Relaxed structures from a DFT study of Mg on Ga's site next to interstitial F in GaN (P63mc)

They can include metastable forms and reference structures, such as a clean host or a free molecule. Learned potentials proposed many of the starting structures, and made any amorphous part.

A periodic cell (FGa149MgN150), relaxed in r2SCAN:
301
Lattice="15.919 0 0 -7.9595 13.7863 0 0 0 15.5531" pbc="T T T"
Ga 3.186 1.831 -0.001
Ga 6.369 1.838 -0.001
Ga 9.55 1.838 -0.001
Ga -1.594 4.58 0.028
Ga 4.78 4.593 -0.001
Ga 7.96 4.594 -0.001
Ga 0.004 7.35 0.042
Ga -3.2 7.36 0.029
Ga 6.375 7.354 -0.001
Ga 9.549 7.354 -0.001
Ga -1.606 10.12 0.029
Ga 1.604 10.119 0.028
Ga 7.958 10.112 0
Ga -6.37 12.867 0
Ga -3.187 12.868 -0.001
Ga 6.367 12.867 -0.001
Ga 1.601 4.563 0.052
Ga 3.216 7.361 0.052
N -0.001 1.832 1.949
N 11.141 4.594 1.949
N -4.781 10.113 1.949
N 4.78 10.114 1.949
N -0.001 12.87 1.949
N 3.184 1.833 1.951
N 6.368 1.838 1.952
N 9.551 1.838 1.951
N 12.735 1.836 1.95
N -1.594 4.592 1.973
N 1.594 4.584 1.991
N 4.779 4.593 1.95
N 7.96 4.595 1.952
N -3.189 7.354 1.974
N -0.001 7.353 1.983
N 3.195 7.356 1.991
N 6.372 7.354 1.951
N 9.55 7.354 1.95
N -1.596 10.113 1.974
N 1.594 10.113 1.973
N 7.959 10.111 1.952
N -6.369 12.867 1.952
N -3.186 12.867 1.95
N 3.185 12.868 1.95
N 6.367 12.867 1.952
Ga 1.591 0.917 2.593
Ga 4.776 0.918 2.592
Ga 7.959 0.92 2.592
Ga 11.142 0.919 2.591
Ga 14.326 0.917 2.592
Ga -0.004 3.662 2.599
Ga 3.197 3.666 2.598
Ga 6.37 3.675 2.593
Ga 9.55 3.675 2.592
Ga 12.726 3.671 2.593
Ga -1.594 6.433 2.611
Ga 1.594 6.432 2.612
Ga 4.791 6.427 2.598
Ga 7.961 6.433 2.592
Ga 11.134 6.429 2.593
Ga -3.195 9.197 2.596
Ga -0.001 9.193 2.611
Ga 3.194 9.201 2.599
Ga 6.369 9.192 2.593
Ga 9.549 9.192 2.592
Ga -4.778 11.95 2.592
Ga 7.958 11.948 2.593
Ga -1.593 11.958 2.593
Ga 1.592 11.958 2.593
Ga 4.777 11.95 2.592
N 1.591 0.919 4.545
N 4.776 0.919 4.543
N 7.959 0.921 4.545
N 11.141 0.92 4.542
N 14.325 0.918 4.544
N -0.005 3.663 4.538
N 3.197 3.668 4.541
N 6.369 3.675 4.546
N 9.549 3.676 4.545
N 12.724 3.671 4.54
N 4.789 6.426 4.541
N 7.959 6.432 4.543
N 11.132 6.428 4.539
N -3.195 9.197 4.538
N 3.192 9.201 4.538
N 6.368 9.191 4.545
N 9.548 9.191 4.544
N 7.958 11.949 4.545
N -4.778 11.95 4.544
N -1.593 11.96 4.539
N 1.591 11.96 4.54
N 4.775 11.95 4.544
N -1.592 6.435 4.566
N 1.59 6.435 4.567
N -0.001 9.19 4.566
Ga -0.002 1.831 5.189
Ga 3.185 1.834 5.187
Ga 6.367 1.838 5.185
Ga 9.55 1.838 5.185
Ga 12.732 1.835 5.185
Ga -1.597 4.578 5.167
Ga 1.594 4.573 5.156
Ga 4.779 4.593 5.191
Ga 7.959 4.595 5.185
Ga 11.139 4.594 5.187
Ga -3.202 7.359 5.165
Ga -0.003 7.354 5.223
Ga 3.204 7.362 5.156
Ga 6.372 7.353 5.187
Ga 9.547 7.354 5.185
Ga -4.783 10.114 5.187
Ga -1.607 10.122 5.165
Ga 1.604 10.122 5.167
Ga 4.781 10.115 5.189
Ga 7.958 10.111 5.185
Ga -6.37 12.868 5.185
Ga -3.187 12.87 5.185
Ga -0.001 12.871 5.187
Ga 3.185 12.871 5.185
Ga 6.366 12.868 5.186
N -0.002 1.832 7.14
N 3.184 1.83 7.137
N 6.366 1.839 7.138
N 9.55 1.838 7.137
N 12.732 1.831 7.136
N 1.597 4.548 7.089
N -1.6 4.558 7.105
N 4.774 4.596 7.142
N 7.958 4.596 7.138
N 11.141 4.596 7.139
N -3.224 7.368 7.103
N 3.227 7.372 7.089
N 6.375 7.356 7.137
N 9.542 7.357 7.135
N -4.785 10.115 7.138
N -1.626 10.137 7.103
N 1.62 10.135 7.105
N 4.779 10.114 7.14
N 7.957 10.112 7.137
N -6.371 12.868 7.137
N -3.192 12.873 7.135
N -0.002 12.868 7.139
N 3.188 12.873 7.136
N 6.367 12.867 7.138
N -0.004 7.355 7.213
Ga -1.685 6.384 7.713
Ga 1.686 6.379 7.676
Ga -0.004 9.296 7.713
Ga 1.59 0.918 7.779
Ga 4.774 0.92 7.779
Ga 7.958 0.921 7.778
Ga 11.142 0.92 7.778
Ga 14.325 0.917 7.779
Ga 0 3.674 7.773
Ga 3.187 3.664 7.782
Ga 6.367 3.676 7.779
Ga 9.549 3.676 7.778
Ga 12.727 3.663 7.781
Ga 4.788 6.437 7.782
Ga 7.958 6.434 7.779
Ga 11.125 6.436 7.78
Ga -3.192 9.195 7.772
Ga 3.186 9.191 7.773
Ga 6.368 9.193 7.779
Ga 9.546 9.193 7.778
Ga 7.957 11.949 7.777
Ga -4.78 11.951 7.778
Ga -1.603 11.962 7.78
Ga 1.599 11.961 7.781
Ga 4.776 11.95 7.779
N 1.754 6.34 9.566
N -1.728 6.364 9.633
Mg -0.002 7.353 9.599
N -0.008 9.343 9.633
N 1.588 0.918 9.732
N 4.775 0.92 9.731
N 7.959 0.922 9.73
N 11.142 0.919 9.73
N 14.328 0.919 9.733
N 0.002 3.685 9.73
N 3.195 3.651 9.734
N 6.37 3.675 9.731
N 9.548 3.675 9.73
N 12.723 3.655 9.732
N 4.803 6.436 9.734
N 7.958 6.434 9.731
N 11.113 6.436 9.731
N -3.188 9.193 9.726
N 3.177 9.184 9.73
N 6.366 9.194 9.732
N 9.546 9.195 9.731
N 4.776 11.947 9.733
N 7.957 11.949 9.729
N -4.782 11.95 9.731
N -1.61 11.973 9.731
N 1.604 11.969 9.732
Ga -1.604 4.611 10.348
Ga 1.609 4.618 10.346
Ga -3.188 7.34 10.347
Ga 3.172 7.326 10.346
Ga -1.583 10.119 10.347
Ga 1.572 10.113 10.348
Ga -0.001 1.849 10.366
Ga 3.184 1.831 10.369
Ga 6.366 1.838 10.367
Ga 9.551 1.838 10.366
Ga 12.732 1.832 10.368
Ga 4.775 4.596 10.363
Ga 7.959 4.596 10.367
Ga 11.143 4.597 10.361
Ga 6.374 7.356 10.369
Ga 9.541 7.356 10.368
Ga -4.776 10.11 10.365
Ga 4.766 10.105 10.366
Ga 7.956 10.114 10.368
Ga -6.373 12.868 10.368
Ga -3.192 12.874 10.368
Ga -0.002 12.867 10.361
Ga 3.187 12.872 10.368
Ga 6.367 12.867 10.368
F 0.395 7.124 11.407
N -0.001 1.848 12.324
N 3.181 1.834 12.325
N 6.366 1.838 12.322
N 9.551 1.838 12.321
N 12.735 1.835 12.323
N -1.592 4.603 12.321
N 1.595 4.612 12.331
N 4.775 4.596 12.324
N 7.959 4.596 12.322
N 11.143 4.597 12.321
N 3.171 7.341 12.331
N -3.191 7.353 12.319
N 6.369 7.357 12.325
N 9.544 7.357 12.323
N -4.776 10.11 12.323
N -1.596 10.115 12.319
N 1.585 10.106 12.321
N 4.766 10.105 12.324
N 7.956 10.113 12.322
N -6.372 12.868 12.322
N -3.192 12.871 12.323
N -0.002 12.866 12.321
N 3.186 12.868 12.323
N 6.366 12.868 12.322
N -0.011 7.359 12.833
Ga 1.588 0.919 12.96
Ga 4.775 0.921 12.961
Ga 7.959 0.92 12.957
Ga 11.142 0.919 12.961
Ga 14.328 0.92 12.959
Ga 0.003 3.685 12.964
Ga 3.188 3.666 12.959
Ga 6.368 3.676 12.958
Ga 9.55 3.676 12.957
Ga 12.731 3.668 12.956
Ga -1.698 6.381 13.044
Ga 4.786 6.435 12.959
Ga 7.958 6.433 12.961
Ga 11.127 6.436 12.957
Ga -3.186 9.192 12.962
Ga 3.177 9.183 12.964
Ga 6.365 9.194 12.96
Ga 9.548 9.194 12.959
Ga -0.008 9.308 13.044
Ga -4.781 11.949 12.959
Ga 4.775 11.946 12.959
Ga 7.957 11.949 12.961
Ga -1.602 11.961 12.957
Ga 1.596 11.956 12.956
Ga 1.714 6.363 13.13
N 1.591 0.918 14.913
N 4.778 0.918 14.913
N 7.96 0.919 14.911
N 11.142 0.92 14.913
N 14.326 0.919 14.912
N 0.003 3.681 14.924
N 3.186 3.671 14.918
N 6.37 3.675 14.912
N 9.552 3.676 14.911
N 12.737 3.676 14.914
N 4.781 6.434 14.918
N 7.961 6.432 14.913
N 11.142 6.435 14.914
N -3.184 9.19 14.92
N 3.181 9.186 14.924
N 6.368 9.191 14.913
N 9.549 9.192 14.913
N -4.778 11.949 14.913
N -1.594 11.947 14.914
N 1.593 11.946 14.914
N 4.775 11.949 14.912
N 7.958 11.949 14.914
N -1.607 6.428 14.978
N 1.628 6.412 15.04
N -0.003 9.207 14.978
Ga 11.142 4.595 15.55
Ga 0 12.868 15.55
Ga -0.001 1.834 15.551
Ga 12.734 1.836 15.551
Ga -4.781 10.113 15.551
Ga 4.779 10.113 15.551
Ga 3.185 12.869 15.551

A periodic cell (FGa149MgN150, charge -1, net moment 1 μB), relaxed in r2SCAN:
301
Lattice="15.919 0 0 -7.9595 13.7863 0 0 0 15.5531" pbc="T T T"
Ga -0.001 1.84 0.001
Ga 3.184 1.838 0.002
Ga 12.736 1.839 0
Ga -1.591 4.595 0.001
Ga 1.591 4.596 0
Ga 4.774 4.581 0.013
Ga 7.967 4.586 0.015
Ga 11.148 4.591 0.002
Ga -3.173 7.354 0.006
Ga -0.001 7.354 0.002
Ga 3.169 7.36 0.013
Ga 9.573 7.356 0.013
Ga -1.592 10.111 -0.001
Ga 4.77 10.122 0.015
Ga 7.973 10.129 0.013
Ga -6.362 12.877 0.006
Ga -3.184 12.868 -0.001
Ga 6.365 12.875 0.002
N 6.366 1.834 1.947
N 9.551 1.835 1.948
N 6.366 7.353 1.948
N -4.769 10.115 1.95
N 1.587 10.112 1.947
N 3.179 12.87 1.948
N -0.001 1.839 1.955
N 3.184 1.839 1.954
N 12.735 1.839 1.954
N -1.592 4.596 1.955
N 1.59 4.596 1.953
N 4.773 4.591 1.96
N 7.96 4.587 1.965
N 11.146 4.591 1.953
N -3.177 7.355 1.958
N 0 7.354 1.954
N 3.178 7.354 1.96
N 9.56 7.355 1.965
N -1.592 10.111 1.952
N 4.768 10.116 1.965
N 7.965 10.118 1.965
N -6.363 12.873 1.958
N -3.183 12.868 1.952
N -0.002 12.867 1.951
N 6.365 12.873 1.953
Ga 1.592 0.922 2.597
Ga 4.775 0.918 2.592
Ga 7.959 0.919 2.589
Ga 11.142 0.919 2.591
Ga 14.326 0.921 2.596
Ga -0.001 3.677 2.595
Ga 3.18 3.675 2.596
Ga 6.365 3.669 2.59
Ga 9.557 3.671 2.59
Ga 12.736 3.676 2.596
Ga -1.591 6.434 2.597
Ga 1.588 6.433 2.596
Ga 4.778 6.436 2.589
Ga 7.959 6.436 2.585
Ga 11.15 6.431 2.591
Ga -3.183 9.193 2.594
Ga -0.002 9.192 2.592
Ga 3.176 9.194 2.59
Ga 6.368 9.191 2.585
Ga 9.558 9.196 2.588
Ga -4.775 11.949 2.594
Ga -1.593 11.948 2.592
Ga 1.59 11.949 2.589
Ga 4.773 11.957 2.59
Ga 7.96 11.957 2.591
N 1.59 0.921 4.547
N 4.772 0.917 4.544
N 7.957 0.918 4.542
N 11.142 0.919 4.542
N 14.326 0.921 4.548
N -0.002 3.676 4.547
N 3.178 3.675 4.545
N 6.359 3.667 4.533
N 9.56 3.669 4.535
N 12.736 3.675 4.548
N -1.592 6.433 4.547
N 1.587 6.431 4.545
N 4.773 6.433 4.542
N 7.958 6.431 4.539
N 11.151 6.428 4.537
N -3.185 9.19 4.546
N -0.005 9.191 4.544
N 3.17 9.19 4.533
N 6.364 9.192 4.539
N 9.558 9.195 4.531
N -4.778 11.949 4.546
N -1.595 11.947 4.545
N 1.589 11.948 4.542
N 4.772 11.961 4.535
N 7.958 11.959 4.537
Ga -0.002 1.838 5.188
Ga 3.182 1.837 5.187
Ga 6.364 1.834 5.185
Ga 9.55 1.836 5.184
Ga 12.733 1.838 5.187
Ga -1.594 4.595 5.188
Ga 1.589 4.595 5.188
Ga 4.774 4.593 5.178
Ga 7.959 4.58 5.155
Ga 11.142 4.595 5.188
Ga -3.186 7.352 5.189
Ga -0.003 7.353 5.187
Ga 3.18 7.354 5.178
Ga 6.366 7.353 5.191
Ga 9.56 7.357 5.163
Ga -4.777 10.11 5.188
Ga -1.596 10.109 5.187
Ga 1.586 10.111 5.185
Ga 4.761 10.118 5.155
Ga 7.966 10.116 5.163
Ga -6.37 12.868 5.189
Ga -3.187 12.866 5.187
Ga -0.003 12.867 5.184
Ga 3.18 12.869 5.184
Ga 6.366 12.867 5.188
N -0.003 1.838 7.139
N 3.181 1.835 7.137
N 6.362 1.828 7.135
N 9.549 1.829 7.133
N 12.732 1.837 7.139
N -1.594 4.595 7.139
N 1.589 4.595 7.139
N 4.772 4.584 7.124
N 7.958 4.55 7.084
N 11.139 4.595 7.138
N -3.184 7.352 7.138
N -0.006 7.353 7.137
N 3.171 7.356 7.124
N 6.368 7.354 7.148
N 9.572 7.362 7.096
N -4.776 10.111 7.136
N -1.598 10.109 7.138
N 1.58 10.111 7.135
N 4.735 10.133 7.084
N 7.977 10.125 7.096
N -6.37 12.869 7.138
N -3.188 12.864 7.138
N -0.006 12.865 7.136
N 3.174 12.871 7.133
N 6.365 12.865 7.138
Ga 8.004 6.391 7.709
Ga 6.352 9.252 7.709
Ga 1.589 0.916 7.78
Ga 4.772 0.915 7.778
Ga 7.956 0.916 7.776
Ga 11.139 0.918 7.778
Ga 14.324 0.916 7.78
Ga -0.003 3.676 7.78
Ga 3.182 3.673 7.779
Ga 6.367 3.672 7.768
Ga 9.548 3.668 7.777
Ga 12.73 3.677 7.78
Ga -1.597 6.434 7.78
Ga 1.587 6.435 7.779
Ga 4.753 6.422 7.771
Ga 11.136 6.438 7.79
Ga -3.191 9.189 7.78
Ga -0.007 9.191 7.778
Ga 3.179 9.194 7.768
Ga 9.542 9.187 7.776
Ga -4.782 11.944 7.78
Ga -1.597 11.946 7.777
Ga 1.587 11.948 7.776
Ga 7.959 11.942 7.79
Ga 4.766 11.951 7.777
N 8.094 6.289 9.582
N 6.309 9.381 9.582
N 1.589 0.919 9.731
N 4.771 0.911 9.731
N 7.955 0.912 9.73
N 11.141 0.919 9.729
N 14.326 0.923 9.731
N 9.572 3.634 9.727
N -0.003 3.675 9.732
N 3.172 3.659 9.729
N 6.36 3.66 9.722
N 12.737 3.675 9.731
N -1.594 6.433 9.731
N 1.57 6.433 9.729
N 4.702 6.392 9.705
N 11.158 6.435 9.737
N -3.187 9.191 9.732
N -0.01 9.192 9.731
N 3.165 9.194 9.722
N 9.548 9.19 9.721
N -4.778 11.947 9.732
N -1.598 11.946 9.729
N 1.582 11.949 9.73
N 4.749 11.988 9.727
N 7.967 11.961 9.737
Mg 6.421 7.384 10.005
Ga 7.975 4.579 10.335
Ga 4.768 10.133 10.335
Ga -0.002 1.837 10.368
Ga 3.179 1.832 10.366
Ga 6.363 1.835 10.365
Ga 9.553 1.825 10.369
Ga 12.733 1.838 10.365
Ga -1.595 4.596 10.368
Ga 1.591 4.596 10.363
Ga 4.768 4.599 10.352
Ga 11.138 4.6 10.363
Ga 3.182 7.346 10.352
Ga 9.5 7.33 10.379
Ga -3.189 7.35 10.371
Ga -0.009 7.353 10.366
Ga -4.794 10.1 10.362
Ga -1.601 10.108 10.369
Ga 1.586 10.109 10.365
Ga 7.914 10.078 10.379
Ga -6.373 12.865 10.371
Ga -3.19 12.862 10.369
Ga -0.008 12.864 10.367
Ga 3.172 12.877 10.369
Ga 6.368 12.862 10.363
F 7.604 8.068 11.25
N -0.001 1.84 12.323
N 3.184 1.833 12.321
N 6.367 1.842 12.322
N 9.549 1.835 12.325
N 12.732 1.837 12.321
N -1.591 4.595 12.323
N 1.588 4.594 12.322
N 4.759 4.572 12.317
N 7.96 4.606 12.311
N 11.152 4.587 12.324
N -3.162 7.354 12.327
N -0.006 7.357 12.321
N 3.154 7.352 12.317
N -4.775 10.112 12.322
N -1.592 10.112 12.323
N 1.594 10.11 12.322
N 4.785 10.107 12.311
N -6.357 12.887 12.327
N -3.183 12.868 12.323
N -0.002 12.867 12.322
N 3.179 12.868 12.325
N 6.363 12.88 12.324
N 9.625 7.323 12.371
N 7.97 10.19 12.371
N 6.295 7.312 12.83
Ga 1.593 0.925 12.962
Ga 4.777 0.919 12.958
Ga 7.957 0.919 12.958
Ga 11.142 0.919 12.96
Ga 14.323 0.924 12.958
Ga -0.003 3.676 12.96
Ga 3.173 3.66 12.958
Ga 6.372 3.687 12.954
Ga 9.552 3.679 12.952
Ga 12.736 3.672 12.958
Ga -1.587 6.433 12.962
Ga 1.572 6.434 12.958
Ga 4.665 6.371 12.994
Ga 8.017 6.426 13.01
Ga 11.183 6.421 12.98
Ga -3.186 9.191 12.958
Ga 0 9.193 12.958
Ga 3.194 9.191 12.954
Ga 6.389 9.246 13.01
Ga 9.544 9.188 12.955
Ga -4.778 11.947 12.958
Ga -1.594 11.948 12.96
Ga 1.59 11.948 12.958
Ga 4.777 11.949 12.953
Ga 7.968 11.99 12.98
N 1.593 0.926 14.917
N 4.775 0.92 14.913
N 7.959 0.918 14.912
N 11.145 0.921 14.914
N 14.327 0.925 14.914
N 0 3.677 14.915
N 3.181 3.674 14.914
N 6.37 3.678 14.914
N 9.555 3.673 14.912
N 12.739 3.674 14.914
N -1.586 6.432 14.917
N 1.587 6.434 14.914
N 11.165 6.427 14.936
N -3.181 9.191 14.914
N 0 9.191 14.913
N 3.186 9.193 14.914
N 9.554 9.193 14.923
N -1.592 11.949 14.914
N 1.59 11.95 14.912
N -4.775 11.952 14.914
N 4.774 11.954 14.912
N 7.964 11.972 14.936
N 4.749 6.419 14.955
N 7.99 6.421 14.971
N 6.371 9.226 14.971
Ga 6.368 1.838 15.547
Ga 9.552 1.837 15.548
Ga 6.373 7.357 15.538
Ga -4.773 10.112 15.549
Ga 1.591 10.112 15.547
Ga 3.182 12.87 15.548
Ga -0.001 12.867 15.551

A periodic cell (FGa149MgN150, charge -2), relaxed in r2SCAN:
301
Lattice="15.919 0 0 -7.9595 13.7863 0 0 0 15.5531" pbc="T T T"
Ga -0.002 1.839 0.002
Ga 3.181 1.837 0.002
Ga 12.734 1.839 0.002
Ga -1.593 4.595 0.002
Ga 1.59 4.595 0.002
Ga 4.767 4.584 0.013
Ga 11.145 4.589 0.005
Ga -3.178 7.353 0.006
Ga -0.003 7.352 0.002
Ga 3.169 7.352 0.013
Ga -6.366 12.873 0.006
Ga 6.362 12.873 0.004
N 6.366 1.833 1.949
N 9.55 1.835 1.95
N 6.363 7.351 1.937
N 9.555 7.352 1.948
N -4.772 10.113 1.947
N 1.586 10.112 1.949
N 7.96 10.115 1.948
N 3.179 12.869 1.95
N -0.002 1.839 1.957
N 3.182 1.837 1.957
N 12.734 1.838 1.956
N -1.593 4.595 1.957
N 1.589 4.595 1.957
N 4.771 4.586 1.964
N 7.958 4.588 1.953
N 11.145 4.59 1.956
N -3.179 7.354 1.958
N -0.003 7.353 1.957
N 3.172 7.355 1.964
N -1.592 10.112 1.951
N 4.768 10.114 1.953
N -6.365 12.872 1.958
N -3.183 12.868 1.951
N -0.002 12.867 1.952
N 6.362 12.873 1.956
Ga 1.591 0.92 2.598
Ga 4.775 0.919 2.592
Ga 7.958 0.919 2.59
Ga 11.141 0.919 2.592
Ga 14.325 0.92 2.598
Ga -0.001 3.677 2.597
Ga 3.181 3.675 2.599
Ga 6.366 3.673 2.589
Ga 9.551 3.674 2.588
Ga 12.734 3.676 2.598
Ga -1.593 6.434 2.598
Ga 1.588 6.433 2.599
Ga 4.776 6.435 2.582
Ga 7.955 6.436 2.574
Ga 11.142 6.433 2.585
Ga -3.184 9.192 2.589
Ga -0.001 9.192 2.592
Ga 3.179 9.193 2.589
Ga 6.367 9.187 2.574
Ga 9.551 9.191 2.577
Ga -4.776 11.949 2.589
Ga -1.593 11.948 2.591
Ga 1.59 11.948 2.59
Ga 4.773 11.95 2.588
Ga 7.958 11.949 2.585
N 1.59 0.921 4.549
N 4.774 0.919 4.544
N 7.958 0.918 4.542
N 11.142 0.92 4.544
N 14.326 0.921 4.549
N -0.002 3.676 4.55
N 3.179 3.675 4.549
N 6.362 3.67 4.534
N 9.557 3.671 4.535
N 12.736 3.676 4.549
N -1.592 6.433 4.549
N 1.587 6.432 4.549
N 4.773 6.433 4.534
N 7.958 6.431 4.526
N 11.148 6.43 4.534
N -3.18 9.19 4.538
N -0.002 9.191 4.544
N 3.174 9.191 4.534
N 6.364 9.193 4.526
N 9.556 9.195 4.524
N -1.593 11.949 4.543
N 1.59 11.949 4.542
N -4.775 11.953 4.538
N 4.773 11.957 4.535
N 7.958 11.956 4.534
Ga -0.001 1.838 5.191
Ga 3.183 1.839 5.19
Ga 6.366 1.839 5.187
Ga 9.55 1.839 5.186
Ga 12.733 1.838 5.19
Ga -1.593 4.596 5.191
Ga 1.591 4.596 5.193
Ga 4.776 4.598 5.183
Ga 7.958 4.589 5.164
Ga 11.14 4.598 5.186
Ga -3.187 7.352 5.186
Ga -0.001 7.353 5.19
Ga 3.186 7.353 5.183
Ga 6.367 7.353 5.182
Ga 9.552 7.354 5.166
Ga -4.774 10.112 5.172
Ga -1.593 10.109 5.186
Ga 1.591 10.11 5.187
Ga 4.769 10.113 5.164
Ga 7.96 10.111 5.166
Ga -6.371 12.866 5.186
Ga -3.186 12.868 5.186
Ga -0.001 12.868 5.186
Ga 3.183 12.867 5.186
Ga 6.367 12.865 5.186
N -0.001 1.839 7.141
N 3.183 1.838 7.139
N 6.365 1.833 7.135
N 9.551 1.833 7.134
N 12.734 1.839 7.14
N -1.593 4.596 7.141
N 1.591 4.596 7.142
N 4.775 4.591 7.126
N 7.958 4.564 7.093
N 11.141 4.596 7.136
N -3.183 7.353 7.134
N -0.002 7.353 7.139
N 3.179 7.356 7.126
N 6.369 7.354 7.121
N 9.563 7.358 7.099
N -4.758 10.121 7.111
N -1.59 10.111 7.135
N 1.585 10.112 7.135
N 4.747 10.126 7.093
N 7.969 10.119 7.099
N -6.367 12.869 7.134
N -3.182 12.87 7.135
N -0.002 12.867 7.137
N 3.178 12.871 7.134
N 6.367 12.866 7.136
Ga 1.592 0.916 7.782
Ga 4.775 0.92 7.78
Ga 7.958 0.921 7.778
Ga 11.141 0.918 7.78
Ga 14.326 0.914 7.782
Ga 0 3.678 7.784
Ga 3.19 3.68 7.784
Ga 6.368 3.68 7.775
Ga 9.545 3.677 7.779
Ga 12.73 3.679 7.782
Ga -1.595 6.436 7.782
Ga 1.598 6.438 7.784
Ga 4.779 6.436 7.796
Ga 7.974 6.411 7.754
Ga 11.132 6.441 7.786
Ga -3.186 9.192 7.776
Ga 0 9.192 7.78
Ga 3.187 9.191 7.774
Ga 6.355 9.217 7.754
Ga 9.56 9.197 7.752
Ga -4.777 11.947 7.776
Ga -1.594 11.948 7.777
Ga 1.592 11.948 7.778
Ga 4.772 11.944 7.779
Ga 7.96 11.936 7.786
N 8.066 6.296 9.62
N 6.301 9.353 9.62
N 1.592 0.923 9.732
N 4.775 0.917 9.731
N 7.957 0.914 9.731
N 11.143 0.92 9.73
N 14.327 0.924 9.732
N 9.575 3.635 9.727
N -0.001 3.677 9.734
N 3.175 3.662 9.732
N 6.358 3.659 9.725
N 12.739 3.675 9.732
N -1.59 6.434 9.732
N 1.574 6.435 9.732
N 4.712 6.398 9.706
N 11.168 6.433 9.729
N -3.165 9.193 9.727
N -0.003 9.193 9.731
N 3.163 9.193 9.725
N 9.617 9.23 9.662
N -1.592 11.949 9.73
N -4.766 11.965 9.727
N 1.585 11.95 9.731
N 4.751 11.991 9.727
N 7.97 11.971 9.729
Ga 7.974 4.58 10.342
Ga 4.768 10.132 10.342
Ga 0 1.838 10.369
Ga 3.182 1.838 10.369
Ga 6.364 1.841 10.369
Ga 9.555 1.828 10.372
Ga 12.734 1.839 10.367
Ga -1.593 4.597 10.369
Ga 1.595 4.598 10.367
Ga 4.772 4.614 10.364
Ga 11.138 4.603 10.365
Ga 3.197 7.342 10.364
Ga -3.187 7.353 10.371
Ga -0.002 7.353 10.369
Mg 6.402 7.374 10.364
Ga 9.514 7.352 10.364
Ga -4.769 10.115 10.35
Ga -1.59 10.11 10.37
Ga 1.591 10.107 10.369
Ga 7.939 10.079 10.364
Ga -6.37 12.866 10.371
Ga -3.184 12.87 10.37
Ga -0.003 12.866 10.369
Ga 3.176 12.877 10.372
Ga 6.37 12.86 10.365
F 7.905 8.241 11.102
N -0.001 1.841 12.326
N 3.183 1.835 12.324
N 6.366 1.836 12.325
N 9.55 1.834 12.327
N 12.732 1.838 12.322
N -1.591 4.594 12.326
N 1.587 4.594 12.325
N 4.758 4.577 12.328
N 7.96 4.59 12.314
N 11.155 4.58 12.324
N 3.158 7.348 12.328
N -3.163 7.35 12.328
N -0.004 7.355 12.324
N -4.775 10.111 12.314
N -1.592 10.111 12.325
N 1.589 10.111 12.325
N 4.771 10.115 12.314
N -6.36 12.888 12.328
N -3.184 12.868 12.325
N -0.003 12.867 12.324
N 3.179 12.87 12.327
N 6.359 12.887 12.324
N 9.634 7.305 12.385
N 7.958 10.207 12.385
N 6.279 7.303 12.508
Ga 9.53 9.179 12.939
Ga 1.594 0.925 12.962
Ga 4.775 0.92 12.959
Ga 7.957 0.921 12.958
Ga 11.141 0.919 12.961
Ga 14.322 0.924 12.959
Ga -0.001 3.677 12.961
Ga 3.18 3.67 12.96
Ga 6.366 3.689 12.951
Ga 9.547 3.685 12.953
Ga 12.736 3.671 12.959
Ga -1.586 6.434 12.962
Ga 1.584 6.435 12.96
Ga 4.735 6.411 13.006
Ga 11.177 6.413 12.986
Ga 7.943 6.456 12.95
Ga -3.192 9.188 12.954
Ga 0 9.191 12.959
Ga 3.193 9.185 12.951
Ga 6.378 9.167 12.95
Ga -4.783 11.943 12.954
Ga -1.595 11.948 12.959
Ga 1.592 11.947 12.958
Ga 4.78 11.941 12.953
Ga 7.958 11.989 12.986
N 1.59 0.924 14.919
N 4.773 0.918 14.916
N 7.958 0.917 14.914
N 11.143 0.92 14.917
N 14.324 0.925 14.917
N -0.003 3.676 14.918
N 3.175 3.669 14.919
N 6.363 3.675 14.915
N 9.553 3.673 14.914
N 12.738 3.673 14.917
N -1.589 6.431 14.919
N 1.58 6.431 14.919
N 7.969 6.424 14.933
N 11.165 6.422 14.943
N -3.183 9.19 14.913
N -0.003 9.19 14.916
N 3.18 9.189 14.915
N 6.363 9.206 14.933
N 9.552 9.192 14.915
N -1.593 11.948 14.914
N 1.588 11.949 14.914
N -4.777 11.95 14.913
N 4.773 11.953 14.914
N 7.959 11.974 14.943
N 4.736 6.411 14.97
Ga 6.366 1.84 15.548
Ga 9.55 1.839 15.548
Ga 7.959 4.597 15.549
Ga 6.359 7.349 15.515
Ga 9.555 7.349 15.539
Ga -4.782 10.107 15.544
Ga -1.595 10.109 15.549
Ga 1.592 10.109 15.548
Ga 4.776 10.11 15.549
Ga 7.957 10.116 15.539
Ga -3.187 12.866 15.549
Ga 3.183 12.867 15.548
Ga -0.002 12.867 15.551
